Zn3CdAt8 (P-3m1)

Zn3CdAt8 was built from CdAt2 (P-3m1; itself a constructed crystal) by replacing 75% of the Cd by Zn in an ordered pattern.

How was it computed?
We optimised the atoms and lattice with plane-wave HSE06+D3 in VASP, keeping the symmetry. We then ran the hybrid HISS+SOC (our DFT code) on the result. For comparison we relaxed it with r2SCAN+D3(BJ) (our DFT code).

Computing times, on virtual CPUs of a shared AMD EPYC server
Method | k-points | One run
HSE06+D3 (VASP) | 2×2×2 | not given
r2SCAN+D3(BJ) (our DFT code) | 4×3×3 | 62 s on 2 CPUs
HISS+SOC (our DFT code) | 2×2×2 | 2.8 min on 12 CPUs
One run is the wall time to compute the 12-atom cell from scratch, at fixed geometry with those k-points, plus any analysis of its bands, orbitals and charges, which differs between methods. Semilocal runs correct the energies, forces and stresses of HSE06+D3 (VASP) for a coarse k-mesh, and a single run's time leaves them out.

Spin-orbit coupling splits the 6p bands of At by 2 eV or more, so the gaps, masses and densities of states of a method without it are rough. HSE06+D3 (VASP): In tests on layered crystals, this functional mostly had a layer's own lattice within 1%, but put the layers 2 to 3% too far apart. HISS is a doubly range-separated hybrid on PBE, with exact exchange only at middle range. The HSE06+D3 k-mesh is coarse, which can put its gap about 0.1 eV off.

Where are the atoms?
The crystal is trigonal (P-3m1). Its primitive cell in extended XYZ format, in Å:
12
Lattice="0 0 7.1065 8.439 0 0 -4.2195 7.3084 0" pbc="T T T"
Zn 0 0 0
Zn -2.11 3.654 0
Zn 4.22 0 0
Cd 2.11 3.654 0
At -0.066 2.398 1.719
At -2.11 6.09 1.661
At 4.286 2.398 1.719
At 2.11 6.167 1.719
At 2.11 1.142 5.387
At -0.066 4.911 5.387
At 6.329 1.218 5.445
At 4.286 4.911 5.387

What does the calculation predict?
Property | Method and value
Band gap (eV) | HSE06+D3 gives 2.13, r2SCAN+D3(BJ) gives 1.73, HISS+SOC gives 1.46
Formation energy (eV/atom) | r2SCAN+D3(BJ) gives −0.663
Volume per atom (Å³) | HSE06+D3 gives 36.52, r2SCAN+D3(BJ) gives 36.00
Harmonic-mean hole mass (m_e) | r2SCAN+D3(BJ) gives 0.50

In HSE06+D3 the gap is indirect; the conduction edge is mainly Zn s, At s and At p. rVV10 in our DFT code disagrees on the band gap, giving 0.87 eV.

What is known of its stability?
At 0 K, HSE06+D3 finds no imaginary vibration at the zone centre. Its HSE06+D3 energy of mixing from CdAt2 and ZnAt2 in the P-3m1 structure is +6 meV/atom.